Relaxed structures: CaMgHf2P4

One point defect at a time was put into CaMgHf2P4: Mg vacancy; Ca vacancy; Ca interstitial. The perfect cell has 32 atoms. Its lattice was held, and the atoms relaxed.

A neutral Mg vacancy in CaMgHf2P4 (P4/mmm), 32-atom cell, relaxed in PBE:
{"group": "I4/mmm", "cell": {"a": 10.773, "c": 10.697}, "sites": [["Ca", "8h", 0.2497, 0.2497, 0.5], ["Hf", "16n", 0, 0.2487, 0.2473], ["Mg", "2b", 0, 0, 0.5], ["Mg", "4c", 0, 0.5, 0], ["P", "4d", 0, 0.5, 0.25], ["P", "4e", 0, 0, 0.2399], ["P", "8f", 0.25, 0.25, 0.25], ["P", "8i", 0, 0.25, 0], ["P", "8j", 0, 0.2493, 0.5]]}

A neutral Ca vacancy in CaMgHf2P4 (P4/mmm), 32-atom cell, relaxed in PBE:
{"group": "I4/mmm", "cell": {"a": 10.773, "c": 10.697}, "sites": [["Ca", "2b", 0, 0, 0.5], ["Ca", "4c", 0, 0.5, 0], ["Hf", "16n", 0, 0.248, 0.2467], ["Mg", "8h", 0.2498, 0.2498, 0], ["P", "4d", 0, 0.5, 0.25], ["P", "4e", 0, 0, 0.2316], ["P", "8f", 0.25, 0.25, 0.25], ["P", "8i", 0, 0.239, 0], ["P", "8j", 0, 0.2497, 0.5]]}

A neutral Ca interstitial in CaMgHf2P4 (P4/mmm), 32-atom cell, relaxed in PBE:
33
Lattice="0 5.3485 -7.6174 0 5.3485 7.6174 7.6174 5.3485 0" pbc="T T T"
P 7.566 10.739 -7.49
Ca 3.809 8.258 -7.193
Hf 1.899 5.452 -5.597
P 1.803 8.118 -5.457
P 5.814 8.118 -5.457
Mg 0.046 2.738 -3.7
P 0.071 5.422 -3.731
P 3.809 5.488 -3.717
Ca 3.809 8.142 -3.632
P 1.857 2.79 -1.872
Hf 1.966 5.425 -1.789
Hf 5.651 5.425 -1.789
P 1.865 8.054 -1.765
P 5.753 8.054 -1.765
Hf 6.045 10.543 -1.838
Ca 0.075 2.711 0.114
P 0.052 5.391 0.128
P 3.809 5.566 0.135
Mg 3.809 8.145 0.115
P 3.809 10.709 0.141
Ca 7.543 13.408 0.114
Hf 1.877 5.477 2.017
Hf 5.741 5.477 2.017
P 1.843 8.118 1.956
P 5.774 8.118 1.956
Hf 5.718 10.801 2.02
Ca 3.809 8.218 3.662
P 3.809 5.432 3.891
Mg 7.571 8.086 3.918
P 7.546 10.77 3.886
P 5.761 8.139 5.746
Hf 1.573 5.194 5.78
Mg 3.809 6.817 5.866

A neutral Ca interstitial in CaMgHf2P4 (P4/mmm), 32-atom cell, relaxed in r2SCAN:
33
Lattice="0 5.3339 -7.6118 0 5.3339 7.6118 7.6118 5.3339 0" pbc="T T T"
P 7.562 10.711 -7.487
Ca 3.806 8.229 -7.195
Hf 1.896 5.437 -5.587
P 1.804 8.094 -5.457
P 5.808 8.094 -5.457
Mg 0.047 2.73 -3.701
P 0.065 5.406 -3.723
P 3.806 5.472 -3.712
Ca 3.806 8.122 -3.632
P 1.86 2.78 -1.869
Hf 1.966 5.41 -1.789
Hf 5.646 5.41 -1.789
P 1.862 8.036 -1.767
P 5.749 8.036 -1.767
Hf 6.039 10.511 -1.832
Ca 0.072 2.704 0.115
P 0.05 5.377 0.125
P 3.806 5.55 0.132
Mg 3.806 8.125 0.115
P 3.806 10.684 0.14
Ca 7.54 13.372 0.115
Hf 1.877 5.465 2.013
Hf 5.735 5.465 2.013
P 1.846 8.095 1.957
P 5.766 8.095 1.957
Hf 5.716 10.771 2.024
Ca 3.806 8.194 3.666
P 3.806 5.424 3.89
Mg 7.565 8.064 3.911
P 7.547 10.739 3.889
P 5.752 8.114 5.743
Hf 1.573 5.177 5.78
Mg 3.806 6.8 5.86
